Relaxed structures from a DFT study of CCHCHC adsorbed on Si-terminated C49-TiSi2(021) (axes a < c < b)

They can include metastable forms and reference structures, such as a clean host or a free molecule. Learned potentials proposed many of the starting structures, and made any amorphous part.

A slab (C4H2Si60Ti30), relaxed in rev-vdW-DF2 with the first 50 atoms held:
96
Lattice="11.7086 0 0 -1.6479 11.592 0 0 0 25" pbc="T T F"
Si 1.822 2.099 6
Si 10.859 4.418 6
Si 8.188 6.736 6
Si 5.517 9.055 6
Si 2.845 11.373 6
Si 8.806 2.053 6.371
Si 6.135 4.371 6.371
Si 3.464 6.689 6.371
Si 0.793 9.008 6.371
Si 9.83 11.326 6.371
Ti 7.108 0.096 7.026
Ti 4.437 2.414 7.026
Ti 1.766 4.732 7.026
Ti -0.906 7.051 7.026
Ti 8.132 9.369 7.026
Ti 11.299 2.226 7.299
Ti 8.627 4.544 7.299
Ti 5.956 6.863 7.299
Ti 3.285 9.181 7.299
Ti 0.614 11.499 7.299
Si 9.6 0.269 7.954
Si 6.929 2.587 7.954
Si 4.258 4.906 7.954
Si 1.586 7.224 7.954
Si -1.085 9.543 7.954
Si 4.876 0.222 8.325
Si 2.205 2.541 8.325
Si -0.466 4.859 8.325
Si 8.571 7.177 8.325
Si 5.9 9.496 8.325
Si 0.732 0.844 9.162
Si 9.77 3.162 9.162
Si 7.098 5.481 9.162
Si 4.427 7.799 9.162
Si 1.756 10.117 9.162
Si 7.717 0.797 9.533
Si 5.045 3.115 9.533
Si 2.374 5.434 9.533
Si -0.297 7.752 9.533
Si 8.74 10.07 9.533
Ti 3.347 1.158 10.188
Ti 0.676 3.477 10.188
Ti 9.713 5.795 10.188
Ti 7.042 8.114 10.188
Ti 4.371 10.432 10.188
Ti 10.209 0.97 10.46
Ti 7.538 3.289 10.46
Ti 4.866 5.607 10.46
Ti 2.195 7.926 10.46
Ti -0.476 10.244 10.46
Si 5.853 1.333 11.126
Si 3.172 3.642 11.146
Si 0.487 5.972 11.146
Si 9.534 8.301 11.126
Si 6.866 10.609 11.132
Si 1.162 1.298 11.499
Si 10.16 3.652 11.499
Si 7.513 5.965 11.518
Si 4.849 8.285 11.519
Si 2.177 10.596 11.518
Si 8.722 1.953 12.337
Si 6.051 4.272 12.331
Si 3.379 6.592 12.331
Si 0.706 8.911 12.331
Si 9.743 11.227 12.336
Si 1.268 4.159 12.733
Si 3.957 1.79 12.783
Si 10.253 6.487 12.783
Si 7.627 8.79 12.809
Si 4.958 11.107 12.809
Ti 11.273 2.195 13.303
Ti 8.59 4.497 13.379
Ti 5.92 6.819 13.353
Ti 3.246 9.139 13.353
Ti 0.571 11.456 13.38
Ti 6.474 2.056 13.593
Ti 3.796 4.367 13.618
Ti 1.118 6.691 13.618
Ti 10.162 9.017 13.593
Ti 7.49 11.328 13.577
Si 2.18 2.463 14.323
Si -0.539 4.822 14.325
Si 4.838 0.12 14.369
Si 8.475 7.124 14.368
Si 5.824 9.409 14.352
Si 3.552 6.791 14.643
Si 8.937 2.114 14.694
Si 6.219 4.46 14.655
Si 0.869 9.103 14.655
Si 9.873 11.462 14.692
C 0.781 1.459 15.057
C 10.378 3.293 15.059
C 0.316 2.02 16.368
C 11 2.91 16.37
H 0.804 1.722 17.302
H 10.639 3.35 17.305

A slab (C4H2Si60Ti30), relaxed in rev-vdW-DF2 with the first 50 atoms held:
96
Lattice="11.7086 0 0 -1.6479 11.592 0 0 0 25" pbc="T T F"
Si 1.822 2.099 6
Si 10.859 4.418 6
Si 8.188 6.736 6
Si 5.517 9.055 6
Si 2.845 11.373 6
Si 8.806 2.053 6.371
Si 6.135 4.371 6.371
Si 3.464 6.689 6.371
Si 0.793 9.008 6.371
Si 9.83 11.326 6.371
Ti 7.108 0.096 7.026
Ti 4.437 2.414 7.026
Ti 1.766 4.732 7.026
Ti -0.906 7.051 7.026
Ti 8.132 9.369 7.026
Ti 11.299 2.226 7.299
Ti 8.627 4.544 7.299
Ti 5.956 6.863 7.299
Ti 3.285 9.181 7.299
Ti 0.614 11.499 7.299
Si 9.6 0.269 7.954
Si 6.929 2.587 7.954
Si 4.258 4.906 7.954
Si 1.586 7.224 7.954
Si -1.085 9.543 7.954
Si 4.876 0.222 8.325
Si 2.205 2.541 8.325
Si -0.466 4.859 8.325
Si 8.571 7.177 8.325
Si 5.9 9.496 8.325
Si 0.732 0.844 9.162
Si 9.77 3.162 9.162
Si 7.098 5.481 9.162
Si 4.427 7.799 9.162
Si 1.756 10.117 9.162
Si 7.717 0.797 9.533
Si 5.045 3.115 9.533
Si 2.374 5.434 9.533
Si -0.297 7.752 9.533
Si 8.74 10.07 9.533
Ti 3.347 1.158 10.188
Ti 0.676 3.477 10.188
Ti 9.713 5.795 10.188
Ti 7.042 8.114 10.188
Ti 4.371 10.432 10.188
Ti 10.209 0.97 10.46
Ti 7.538 3.289 10.46
Ti 4.866 5.607 10.46
Ti 2.195 7.926 10.46
Ti -0.476 10.244 10.46
Si 5.837 1.335 11.14
Si 3.172 3.65 11.14
Si 0.505 5.974 11.136
Si 9.536 8.291 11.136
Si 6.86 10.614 11.125
Si 1.147 1.315 11.514
Si 10.179 3.631 11.497
Si 7.511 5.946 11.506
Si 4.833 8.261 11.496
Si 2.153 10.584 11.495
Si 8.726 1.939 12.338
Si 6.05 4.248 12.322
Si 3.361 6.567 12.316
Si 9.726 11.233 12.336
Si 0.656 8.884 12.35
Si 3.925 1.816 12.827
Si 1.268 4.15 12.826
Si 10.323 6.493 12.814
Si 7.565 8.782 12.751
Si 4.929 11.102 12.805
Ti 11.271 2.209 13.341
Ti 8.603 4.493 13.323
Ti 5.901 6.799 13.322
Ti 3.259 9.141 13.29
Ti 0.588 11.43 13.336
Ti 6.487 2.031 13.622
Ti 3.805 4.364 13.607
Ti 1.147 6.707 13.633
Ti 10.021 9.091 13.718
Ti 7.481 11.262 13.658
Si 8.423 7.002 14.23
Si 5.737 9.351 14.3
Si 4.786 0.096 14.378
Si 2.122 2.459 14.389
Si -0.547 4.796 14.351
Si 6.229 4.438 14.64
Si 3.582 6.77 14.628
Si 8.94 2.135 14.656
Si 1.11 9.184 14.676
Si -0.015 0.108 14.794
C 8.647 10.461 15.143
C -0.374 10.269 15.184
C 9.154 9.419 15.94
C -1.139 9.31 15.979
H 8.521 8.736 16.517
H -0.654 8.524 16.562

A slab (C4H2Si60Ti30), relaxed in rev-vdW-DF2 with the first 50 atoms held:
96
Lattice="11.7086 0 0 -1.6479 11.592 0 0 0 25" pbc="T T F"
Si 1.822 2.099 6
Si 10.859 4.418 6
Si 8.188 6.736 6
Si 5.517 9.055 6
Si 2.845 11.373 6
Si 8.806 2.053 6.371
Si 6.135 4.371 6.371
Si 3.464 6.689 6.371
Si 0.793 9.008 6.371
Si 9.83 11.326 6.371
Ti 7.108 0.096 7.026
Ti 4.437 2.414 7.026
Ti 1.766 4.732 7.026
Ti -0.906 7.051 7.026
Ti 8.132 9.369 7.026
Ti 11.299 2.226 7.299
Ti 8.627 4.544 7.299
Ti 5.956 6.863 7.299
Ti 3.285 9.181 7.299
Ti 0.614 11.499 7.299
Si 9.6 0.269 7.954
Si 6.929 2.587 7.954
Si 4.258 4.906 7.954
Si 1.586 7.224 7.954
Si -1.085 9.543 7.954
Si 4.876 0.222 8.325
Si 2.205 2.541 8.325
Si -0.466 4.859 8.325
Si 8.571 7.177 8.325
Si 5.9 9.496 8.325
Si 0.732 0.844 9.162
Si 9.77 3.162 9.162
Si 7.098 5.481 9.162
Si 4.427 7.799 9.162
Si 1.756 10.117 9.162
Si 7.717 0.797 9.533
Si 5.045 3.115 9.533
Si 2.374 5.434 9.533
Si -0.297 7.752 9.533
Si 8.74 10.07 9.533
Ti 3.347 1.158 10.188
Ti 0.676 3.477 10.188
Ti 9.713 5.795 10.188
Ti 7.042 8.114 10.188
Ti 4.371 10.432 10.188
Ti 10.209 0.97 10.46
Ti 7.538 3.289 10.46
Ti 4.866 5.607 10.46
Ti 2.195 7.926 10.46
Ti -0.476 10.244 10.46
Si 5.837 1.337 11.133
Si 3.173 3.649 11.134
Si 0.529 5.967 11.108
Si 6.857 10.636 11.109
Si 9.542 8.297 11.163
Si 1.142 1.309 11.515
Si 10.197 3.634 11.504
Si 7.476 5.916 11.499
Si 4.835 8.287 11.505
Si 2.158 10.589 11.515
Si 8.713 1.945 12.318
Si 3.371 6.582 12.319
Si 6.035 4.256 12.372
Si 0.67 8.906 12.356
Si 9.747 11.19 12.356
Si 10.365 6.381 12.743
Si 7.53 8.841 12.746
Si 3.926 1.826 12.813
Si 1.251 4.135 12.8
Si 4.94 11.095 12.798
Ti 11.246 2.175 13.337
Ti 8.601 4.453 13.331
Ti 5.87 6.824 13.336
Ti 3.242 9.121 13.337
Ti 0.555 11.431 13.35
Ti 6.459 2.039 13.592
Ti 3.781 4.364 13.592
Ti 1.139 6.67 13.603
Ti 7.467 11.339 13.604
Ti 10.11 8.949 13.851
Si 8.419 6.998 13.995
Si 4.797 0.121 14.358
Si 2.115 2.448 14.358
Si -0.5 4.736 14.379
Si 5.779 9.447 14.378
Si 8.858 2.15 14.644
Si 3.552 6.753 14.645
Si 6.217 4.46 14.745
Si 0.911 9.099 14.67
Si 9.903 11.454 14.67
C 7.425 5.846 15.113
C 9.283 7.987 15.394
C 7.827 6.309 16.414
C 8.751 7.37 16.533
H 7.42 5.838 17.317
H 9.046 7.707 17.536

A slab (C4H2Si60Ti30), relaxed in rev-vdW-DF2 with the first 50 atoms held:
96
Lattice="11.7086 0 0 -1.6479 11.592 0 0 0 25" pbc="T T F"
Si 1.822 2.099 6
Si 10.859 4.418 6
Si 8.188 6.736 6
Si 5.517 9.055 6
Si 2.845 11.373 6
Si 8.806 2.053 6.371
Si 6.135 4.371 6.371
Si 3.464 6.689 6.371
Si 0.793 9.008 6.371
Si 9.83 11.326 6.371
Ti 7.108 0.096 7.026
Ti 4.437 2.414 7.026
Ti 1.766 4.732 7.026
Ti -0.906 7.051 7.026
Ti 8.132 9.369 7.026
Ti 11.299 2.226 7.299
Ti 8.627 4.544 7.299
Ti 5.956 6.863 7.299
Ti 3.285 9.181 7.299
Ti 0.614 11.499 7.299
Si 9.6 0.269 7.954
Si 6.929 2.587 7.954
Si 4.258 4.906 7.954
Si 1.586 7.224 7.954
Si -1.085 9.543 7.954
Si 4.876 0.222 8.325
Si 2.205 2.541 8.325
Si -0.466 4.859 8.325
Si 8.571 7.177 8.325
Si 5.9 9.496 8.325
Si 0.732 0.844 9.162
Si 9.77 3.162 9.162
Si 7.098 5.481 9.162
Si 4.427 7.799 9.162
Si 1.756 10.117 9.162
Si 7.717 0.797 9.533
Si 5.045 3.115 9.533
Si 2.374 5.434 9.533
Si -0.297 7.752 9.533
Si 8.74 10.07 9.533
Ti 3.347 1.158 10.188
Ti 0.676 3.477 10.188
Ti 9.713 5.795 10.188
Ti 7.042 8.114 10.188
Ti 4.371 10.432 10.188
Ti 10.209 0.97 10.46
Ti 7.538 3.289 10.46
Ti 4.866 5.607 10.46
Ti 2.195 7.926 10.46
Ti -0.476 10.244 10.46
Si 5.849 1.335 11.14
Si 3.17 3.66 11.14
Si 0.514 5.979 11.144
Si 9.525 8.276 11.109
Si 6.871 10.624 11.144
Si 1.139 1.325 11.502
Si 10.178 3.601 11.5
Si 7.485 5.927 11.5
Si 4.804 8.265 11.5
Si 2.175 10.588 11.502
Si 6.016 4.234 12.317
Si 0.694 8.928 12.349
Si 9.765 11.217 12.349
Si 8.736 1.873 12.35
Si 3.296 6.595 12.35
Si 10.292 6.392 12.728
Si 7.551 8.77 12.728
Si 3.96 1.865 12.832
Si 1.248 4.181 12.825
Si 4.987 11.098 12.825
Ti 11.275 2.176 13.336
Ti 8.58 4.428 13.304
Ti 5.848 6.799 13.304
Ti 3.239 9.15 13.336
Ti 0.634 11.524 13.289
Ti 6.512 2.051 13.629
Ti 3.785 4.417 13.629
Ti 10.076 8.911 13.603
Ti 0.965 6.774 13.743
Ti 7.594 11.183 13.742
Si 8.331 6.9 14.062
Si -0.592 4.714 14.345
Si 5.774 9.351 14.345
Si 4.859 0.163 14.37
Si 2.148 2.515 14.37
Si 6.209 4.456 14.635
Si 8.968 2.073 14.669
Si 3.462 6.852 14.669
Si 0.881 9.447 14.718
Si -1.456 11.476 14.718
C -0.225 8.08 15.153
C 9.055 10.188 15.153
C 10.234 7.984 15.786
C 9.136 8.938 15.787
H 9.94 7.002 16.197
H 8.205 8.509 16.197

A slab (C4H2Si60Ti30), relaxed in rev-vdW-DF2 with the first 50 atoms held:
96
Lattice="11.7086 0 0 -1.6479 11.592 0 0 0 25" pbc="T T F"
Si 1.822 2.099 6
Si 10.859 4.418 6
Si 8.188 6.736 6
Si 5.517 9.055 6
Si 2.845 11.373 6
Si 8.806 2.053 6.371
Si 6.135 4.371 6.371
Si 3.464 6.689 6.371
Si 0.793 9.008 6.371
Si 9.83 11.326 6.371
Ti 7.108 0.096 7.026
Ti 4.437 2.414 7.026
Ti 1.766 4.732 7.026
Ti -0.906 7.051 7.026
Ti 8.132 9.369 7.026
Ti 11.299 2.226 7.299
Ti 8.627 4.544 7.299
Ti 5.956 6.863 7.299
Ti 3.285 9.181 7.299
Ti 0.614 11.499 7.299
Si 9.6 0.269 7.954
Si 6.929 2.587 7.954
Si 4.258 4.906 7.954
Si 1.586 7.224 7.954
Si -1.085 9.543 7.954
Si 4.876 0.222 8.325
Si 2.205 2.541 8.325
Si -0.466 4.859 8.325
Si 8.571 7.177 8.325
Si 5.9 9.496 8.325
Si 0.732 0.844 9.162
Si 9.77 3.162 9.162
Si 7.098 5.481 9.162
Si 4.427 7.799 9.162
Si 1.756 10.117 9.162
Si 7.717 0.797 9.533
Si 5.045 3.115 9.533
Si 2.374 5.434 9.533
Si -0.297 7.752 9.533
Si 8.74 10.07 9.533
Ti 3.347 1.158 10.188
Ti 0.676 3.477 10.188
Ti 9.713 5.795 10.188
Ti 7.042 8.114 10.188
Ti 4.371 10.432 10.188
Ti 10.209 0.97 10.46
Ti 7.538 3.289 10.46
Ti 4.866 5.607 10.46
Ti 2.195 7.926 10.46
Ti -0.476 10.244 10.46
Si 5.842 1.321 11.149
Si 3.154 3.681 11.087
Si 0.493 5.976 11.122
Si 9.538 8.289 11.127
Si 6.862 10.612 11.138
Si 1.146 1.326 11.504
Si 10.186 3.641 11.51
Si 7.513 5.971 11.515
Si 4.828 8.299 11.545
Si 2.174 10.549 11.521
Si 8.727 1.951 12.325
Si 6.059 4.277 12.316
Si 3.371 6.578 12.328
Si 0.679 8.877 12.324
Si 9.758 11.226 12.327
Si 3.873 1.885 12.686
Si 1.24 4.15 12.776
Si 10.302 6.466 12.797
Si 7.637 8.784 12.785
Si 4.969 11.101 12.844
Ti 11.268 2.174 13.346
Ti 8.596 4.506 13.331
Ti 5.91 6.835 13.36
Ti 0.622 11.47 13.35
Ti 3.804 4.332 13.545
Ti 6.485 2.094 13.61
Ti 1.115 6.668 13.618
Ti 10.179 9.014 13.567
Ti 3.266 9.169 13.585
Ti 7.517 11.324 13.608
Si 4.724 0.408 14.293
Si 2.104 2.507 14.334
Si -0.551 4.753 14.348
Si 8.519 7.105 14.355
Si 5.898 9.368 14.37
Si 8.903 2.157 14.636
Si 6.25 4.484 14.63
Si 3.507 6.501 14.703
Si 9.953 11.413 14.65
Si 0.732 9.13 14.765
C 2.005 10.597 14.999
C 2.231 7.881 15.158
C 3.03 10.06 15.875
C 3.119 8.667 15.974
H 3.737 10.686 16.43
H 3.902 8.232 16.603
